Relaxed structures from a DFT study of N at the Σ5 (001) twist grain boundary in fcc Cu

They can include metastable forms and reference structures, such as a clean host or a free molecule. Learned potentials proposed many of the starting structures, and made any amorphous part.

A periodic cell (Cu150N), relaxed in r2SCAN with the first 20 atoms held:
151
Lattice="5.6536 5.6536 0 -5.6536 5.6536 0 -2.8221 -0.5261 27.4167" pbc="T T T"
Cu 0.778 2.521 0.184
Cu -0.217 4.824 0.183
Cu -3.695 6.005 0.18
Cu 1.959 6.004 0.18
Cu -1.391 6.999 0.187
Cu 4.263 6.999 0.187
Cu 0.778 8.175 0.184
Cu -0.217 10.479 0.183
Cu -1.39 2.632 25.441
Cu -3.695 3.625 25.447
Cu -5.87 4.803 25.442
Cu -0.216 4.804 25.442
Cu -4.876 7.107 25.445
Cu 0.778 7.106 25.445
Cu -1.39 8.286 25.441
Cu -3.695 9.279 25.447
Cu -2.543 0.307 25.665
Cu -2.543 5.96 25.665
Cu -5.37 3.142 27.379
Cu 0.284 3.142 27.379
Cu -0.876 3.116 1.92
Cu -4.219 4.229 1.915
Cu 1.434 4.228 1.915
Cu -1.993 5.343 1.915
Cu 3.661 5.343 1.917
Cu -3.104 7.655 1.918
Cu 2.549 7.655 1.916
Cu -0.876 8.771 1.917
Cu 0.28 0.844 1.979
Cu 0.28 6.498 1.98
Cu -1.429 1.41 3.716
Cu 0.842 2.548 3.716
Cu -2.552 3.671 3.727
Cu 3.101 3.67 3.727
Cu -0.291 4.794 3.717
Cu -3.673 5.932 3.716
Cu 1.98 5.931 3.717
Cu -1.428 7.063 3.714
Cu 0.843 8.202 3.717
Cu -0.29 10.447 3.716
Cu 0.272 0.844 5.492
Cu -0.861 3.104 5.507
Cu -4.251 4.238 5.504
Cu 1.403 4.234 5.504
Cu -1.987 5.367 5.506
Cu 3.668 5.364 5.506
Cu 0.273 6.498 5.497
Cu -3.12 7.625 5.51
Cu 2.533 7.628 5.509
Cu -0.859 8.756 5.502
Cu -1.421 1.404 7.29
Cu 0.828 2.536 7.289
Cu -2.556 3.675 7.292
Cu -0.292 4.803 7.292
Cu -3.696 5.933 7.292
Cu 1.973 5.923 7.285
Cu -1.422 7.061 7.29
Cu 0.829 8.194 7.292
Cu -2.557 9.317 7.293
Cu -0.302 10.456 7.289
Cu 2.541 7.623 9.044
Cu -0.862 3.115 9.088
Cu -4.273 4.244 9.054
Cu 1.401 4.224 9.071
Cu -1.987 5.374 9.072
Cu 3.661 5.354 9.098
Cu -5.404 6.495 9.096
Cu 0.286 6.489 9.078
Cu -3.136 7.616 9.073
Cu -0.874 8.758 9.088
Cu -0.277 4.81 10.823
Cu -3.651 5.982 10.849
Cu 0.879 8.097 10.813
Cu -1.472 1.464 10.854
Cu 0.824 2.491 10.922
Cu -2.562 3.678 10.907
Cu 2.042 5.901 10.919
Cu -1.423 7.107 10.903
Cu -2.624 9.266 10.857
Cu -6.09 4.847 10.992
N -4.35 4.209 11.606
Cu -0.831 3.186 12.635
Cu 1.335 4.258 12.636
Cu 0.28 6.449 12.627
Cu -1.866 5.394 12.653
Cu -3.09 7.664 12.848
Cu -3.078 1.899 12.875
Cu -0.833 0.809 13.068
Cu -4.267 5.434 13.138
Cu 0.302 8.853 13.065
Cu -1.932 9.94 13.052
Cu -0.274 4.82 14.606
Cu -1.379 8.168 14.732
Cu -1.445 2.527 14.827
Cu -3.61 3.695 14.796
Cu 2.034 3.663 14.825
Cu 3.063 5.948 14.776
Cu -2.561 6.008 14.842
Cu 0.895 7.125 14.818
Cu -4.798 7.16 14.764
Cu -5.939 4.829 14.858
Cu 0.286 3.152 16.549
Cu 1.397 5.383 16.549
Cu -0.839 0.876 16.582
Cu -3.103 1.998 16.601
Cu -1.946 4.273 16.55
Cu -4.23 5.402 16.578
Cu -0.827 6.511 16.551
Cu -3.091 7.665 16.598
Cu 0.288 8.78 16.579
Cu -1.974 9.913 16.583
Cu -2.528 5.957 18.349
Cu -2.543 0.301 18.353
Cu -1.4 2.575 18.354
Cu -3.664 3.701 18.351
Cu 1.977 3.703 18.358
Cu -5.927 4.827 18.35
Cu -0.275 4.828 18.359
Cu -4.8 7.097 18.351
Cu 0.851 7.084 18.355
Cu -1.4 8.219 18.358
Cu -0.842 0.871 20.131
Cu -3.104 2.002 20.131
Cu -5.362 3.133 20.145
Cu 0.287 3.131 20.147
Cu -1.973 4.263 20.137
Cu -4.234 5.393 20.132
Cu 1.419 5.392 20.139
Cu -0.842 6.526 20.138
Cu -3.105 7.654 20.13
Cu -1.97 9.915 20.133
Cu -2.54 0.305 21.908
Cu -1.418 2.563 21.92
Cu -3.662 3.696 21.921
Cu -5.932 4.836 21.92
Cu -0.279 4.835 21.92
Cu -2.542 5.958 21.91
Cu -4.802 7.08 21.919
Cu 0.854 7.082 21.922
Cu -1.417 8.22 21.92
Cu -3.662 9.35 21.919
Cu -3.099 1.974 23.715
Cu -5.367 3.131 23.653
Cu 0.287 3.13 23.652
Cu -1.987 4.285 23.714
Cu -4.212 5.401 23.716
Cu 1.442 5.4 23.715
Cu -6.525 6.513 23.713
Cu -0.871 6.513 23.712
Cu -3.098 7.629 23.714
Cu -1.987 9.94 23.714

A periodic cell (Cu150N), relaxed in r2SCAN with the first 20 atoms held:
151
Lattice="5.6536 5.6536 0 -5.6536 5.6536 0 -2.8221 -0.5261 27.4167" pbc="T T T"
Cu 0.778 2.521 0.184
Cu -0.217 4.824 0.183
Cu -3.695 6.005 0.18
Cu 1.959 6.004 0.18
Cu -1.391 6.999 0.187
Cu 4.263 6.999 0.187
Cu 0.778 8.175 0.184
Cu -0.217 10.479 0.183
Cu -1.39 2.632 25.441
Cu -3.695 3.625 25.447
Cu -5.87 4.803 25.442
Cu -0.216 4.804 25.442
Cu -4.876 7.107 25.445
Cu 0.778 7.106 25.445
Cu -1.39 8.286 25.441
Cu -3.695 9.279 25.447
Cu -2.543 0.307 25.665
Cu -2.543 5.96 25.665
Cu -5.37 3.142 27.379
Cu 0.284 3.142 27.379
Cu -0.878 3.122 1.916
Cu -4.22 4.233 1.916
Cu 1.435 4.233 1.916
Cu -1.993 5.347 1.916
Cu 3.662 5.348 1.917
Cu -3.104 7.658 1.918
Cu 2.55 7.66 1.916
Cu -0.877 8.776 1.917
Cu 0.28 0.85 1.979
Cu 0.28 6.504 1.981
Cu -1.426 1.42 3.717
Cu 0.842 2.558 3.715
Cu -2.552 3.68 3.728
Cu 3.102 3.68 3.726
Cu -0.291 4.803 3.716
Cu -3.674 5.941 3.716
Cu 1.981 5.943 3.716
Cu -1.428 7.075 3.717
Cu 0.843 8.212 3.717
Cu -0.29 10.456 3.717
Cu 0.274 0.856 5.496
Cu -0.857 3.118 5.505
Cu -4.248 4.249 5.51
Cu 1.405 4.252 5.502
Cu -1.987 5.381 5.503
Cu 3.667 5.383 5.508
Cu 0.273 6.51 5.495
Cu -3.124 7.642 5.511
Cu 2.534 7.642 5.509
Cu -0.86 8.772 5.504
Cu -1.418 1.423 7.292
Cu 0.836 2.564 7.293
Cu -2.553 3.693 7.296
Cu -0.292 4.827 7.288
Cu -3.687 5.946 7.291
Cu 1.963 5.945 7.29
Cu -1.43 7.078 7.291
Cu 0.827 8.202 7.285
Cu -2.558 9.348 7.29
Cu -0.292 10.469 7.294
Cu 2.524 7.633 9.043
Cu -0.851 3.143 9.055
Cu -4.262 4.237 9.079
Cu 1.399 4.275 9.094
Cu -1.99 5.396 9.09
Cu 3.671 5.385 9.088
Cu -5.376 6.512 9.073
Cu 0.257 6.516 9.099
Cu -3.133 7.661 9.072
Cu -0.871 8.775 9.07
Cu 0.884 2.522 10.85
Cu -2.657 3.643 10.815
Cu -5.942 4.802 10.824
Cu -1.423 1.432 10.905
Cu -3.644 5.945 10.905
Cu 2.018 5.994 10.853
Cu -1.486 7.148 10.856
Cu 0.803 8.135 10.918
Cu -2.608 9.355 10.921
Cu -0.255 4.959 10.988
N -0.89 3.216 11.604
Cu -4.308 4.243 12.627
Cu 3.737 5.359 12.636
Cu -0.845 8.845 12.633
Cu -5.36 6.393 12.654
Cu -3.092 7.622 12.846
Cu -3.198 1.954 12.874
Cu 0.336 3.143 13.138
Cu -1.901 4.223 13.066
Cu 1.359 5.369 13.069
Cu -0.817 6.46 13.052
Cu -5.941 4.809 14.604
Cu -2.585 5.913 14.733
Cu -1.406 2.489 14.799
Cu -3.629 3.639 14.819
Cu 2.06 3.682 14.762
Cu 3.077 5.98 14.826
Cu -4.747 7.096 14.841
Cu 0.846 7.127 14.772
Cu -1.44 8.155 14.825
Cu -0.274 4.817 14.858
Cu -4.247 5.362 16.549
Cu 0.281 8.791 16.547
Cu -1.952 9.905 16.549
Cu -0.831 0.828 16.551
Cu -3.106 1.984 16.601
Cu 0.299 3.111 16.577
Cu -1.975 4.247 16.581
Cu 1.426 5.377 16.581
Cu -0.84 6.511 16.58
Cu -3.091 7.63 16.598
Cu -0.274 4.811 18.349
Cu -1.401 2.547 18.351
Cu -3.675 3.685 18.355
Cu 1.991 3.683 18.352
Cu -5.928 4.812 18.359
Cu -2.54 5.939 18.354
Cu 3.124 5.94 18.353
Cu -4.802 7.066 18.351
Cu 0.85 7.081 18.355
Cu -1.399 8.215 18.358
Cu -0.841 0.86 20.137
Cu -3.104 1.989 20.131
Cu -5.364 3.12 20.149
Cu 0.289 3.119 20.142
Cu -1.97 4.248 20.133
Cu -4.233 5.379 20.137
Cu 1.419 5.38 20.13
Cu -0.843 6.513 20.132
Cu -3.106 7.643 20.129
Cu -1.971 9.906 20.138
Cu -2.542 0.297 21.91
Cu -1.417 2.557 21.921
Cu -3.661 3.688 21.921
Cu -5.931 4.827 21.921
Cu -0.278 4.826 21.918
Cu -2.54 5.95 21.908
Cu -4.8 7.074 21.92
Cu 0.853 7.072 21.919
Cu -1.418 8.209 21.919
Cu -3.664 9.342 21.918
Cu -3.098 1.971 23.716
Cu -5.367 3.125 23.652
Cu 0.287 3.126 23.652
Cu -1.986 4.282 23.714
Cu -4.212 5.397 23.716
Cu 1.441 5.397 23.715
Cu -6.525 6.508 23.713
Cu -0.871 6.508 23.713
Cu -3.099 7.624 23.714
Cu -1.986 9.935 23.712

A slab (Cu150N), relaxed in r2SCAN with the first 20 atoms held:
151
Lattice="5.6536 5.6536 0 -5.6536 5.6536 0 0 0 38.16" pbc="T T F"
Cu 0.785 1.468 17.111
Cu -1.386 2.646 17.111
Cu 1.963 3.638 17.111
Cu -0.207 4.817 17.111
Cu 0.785 7.121 17.111
Cu -1.386 8.3 17.111
Cu 1.963 9.292 17.111
Cu -0.207 10.47 17.111
Cu -2.538 5.969 17.332
Cu 3.116 5.969 17.332
Cu 0.289 3.142 19.046
Cu 0.289 8.796 19.046
Cu -3.035 4.294 19.266
Cu 2.619 4.294 19.266
Cu -0.863 5.473 19.266
Cu 4.791 5.473 19.266
Cu -4.213 6.466 19.266
Cu 1.441 6.465 19.266
Cu -2.042 7.644 19.266
Cu 3.612 7.644 19.266
Cu 0.855 1.446 6.493
Cu -1.407 2.577 6.493
Cu -3.669 3.708 6.493
Cu 1.986 3.708 6.493
Cu -0.276 4.839 6.493
Cu -2.538 5.969 6.493
Cu 3.116 5.97 6.493
Cu 0.855 7.1 6.492
Cu -1.407 8.23 6.493
Cu -0.277 10.492 6.492
Cu -0.841 0.881 8.223
Cu 0.289 3.143 8.223
Cu -1.972 4.273 8.223
Cu 3.682 4.273 8.223
Cu -4.234 5.404 8.223
Cu 1.419 5.404 8.223
Cu -0.842 6.535 8.223
Cu -3.104 7.666 8.223
Cu 2.55 7.666 8.223
Cu 0.289 8.796 8.222
Cu 0.854 1.447 10.016
Cu -1.406 2.578 10.016
Cu -3.669 3.707 10.016
Cu 1.985 3.707 10.016
Cu -0.276 4.838 10.016
Cu -2.538 5.969 10.014
Cu 3.116 5.969 10.014
Cu 0.853 7.101 10.015
Cu -1.407 8.232 10.016
Cu -0.276 10.491 10.016
Cu -0.842 0.883 11.799
Cu 0.289 3.143 11.809
Cu -1.971 4.273 11.799
Cu 3.683 4.274 11.799
Cu -4.234 5.402 11.799
Cu 1.42 5.403 11.798
Cu -0.842 6.536 11.799
Cu -3.105 7.665 11.799
Cu 2.549 7.665 11.799
Cu 0.289 8.796 11.809
Cu 0.854 1.438 13.583
Cu -1.416 2.576 13.584
Cu -3.661 3.708 13.584
Cu 1.993 3.708 13.584
Cu -0.277 4.847 13.585
Cu -2.538 5.969 13.574
Cu 3.115 5.969 13.575
Cu 0.854 7.092 13.585
Cu -1.415 8.23 13.584
Cu -0.276 10.5 13.584
Cu 0.289 3.142 15.318
Cu 0.289 8.796 15.319
Cu -0.867 0.871 15.381
Cu -1.982 4.298 15.381
Cu 3.672 4.298 15.381
Cu -4.209 5.414 15.381
Cu 1.445 5.413 15.382
Cu -0.868 6.525 15.382
Cu -3.094 7.64 15.38
Cu 2.56 7.64 15.382
Cu -0.267 1.473 20.999
Cu 1.962 2.587 21
Cu -1.382 3.699 21
Cu -4.809 4.813 20.999
Cu 0.845 4.814 21.002
Cu -0.266 7.125 21.002
Cu 1.962 8.24 21.003
Cu -1.382 9.352 21.002
Cu -2.537 5.968 21.063
Cu 3.117 5.969 21.065
Cu -1.97 2.019 22.804
Cu 0.291 3.14 22.812
Cu -3.104 4.268 22.802
Cu 2.551 4.266 22.804
Cu -0.832 5.404 22.803
Cu 4.824 5.404 22.801
Cu -4.241 6.535 22.798
Cu 1.413 6.535 22.804
Cu -1.973 7.672 22.801
Cu 0.29 8.796 22.813
Cu -0.274 1.446 24.596
Cu 1.986 2.574 24.595
Cu -1.405 3.709 24.59
Cu -4.795 4.84 24.595
Cu 0.859 4.837 24.593
Cu -2.537 5.97 24.585
Cu 3.118 5.971 24.582
Cu -0.277 7.099 24.592
Cu 1.985 8.231 24.592
Cu -1.405 9.363 24.59
Cu -1.97 2.012 26.375
Cu 0.288 3.145 26.377
Cu -3.095 4.272 26.376
Cu 2.556 4.273 26.376
Cu -0.842 5.405 26.375
Cu 4.812 5.402 26.376
Cu -4.23 6.534 26.379
Cu 1.423 6.534 26.376
Cu -1.969 7.669 26.376
Cu 0.29 8.798 26.378
Cu -0.273 1.44 28.166
Cu 1.983 2.578 28.168
Cu -1.404 3.708 28.174
Cu -4.789 4.838 28.167
Cu 0.855 4.839 28.165
Cu -2.534 5.976 28.168
Cu 3.12 5.968 28.167
Cu -0.274 7.102 28.166
Cu 1.991 8.232 28.166
Cu -1.404 9.362 28.172
Cu 1.423 6.535 29.942
Cu -1.962 1.994 29.976
Cu 0.282 3.146 29.959
Cu -3.088 4.27 29.959
Cu 2.536 4.27 29.976
Cu -0.843 5.422 29.976
Cu 4.814 5.393 29.959
Cu -4.229 6.535 29.961
Cu -1.965 7.677 29.959
Cu 0.311 8.801 29.976
Cu -1.403 3.708 31.694
Cu 0.828 4.871 31.698
Cu 3.088 5.939 31.697
Cu -0.24 7.131 31.698
Cu 2.021 8.198 31.698
Cu -1.403 9.362 31.694
Cu -0.35 1.439 31.777
Cu 1.984 2.655 31.774
Cu -2.453 5.976 31.778
Cu 0.866 10.413 31.776
N -4.228 6.534 32.139
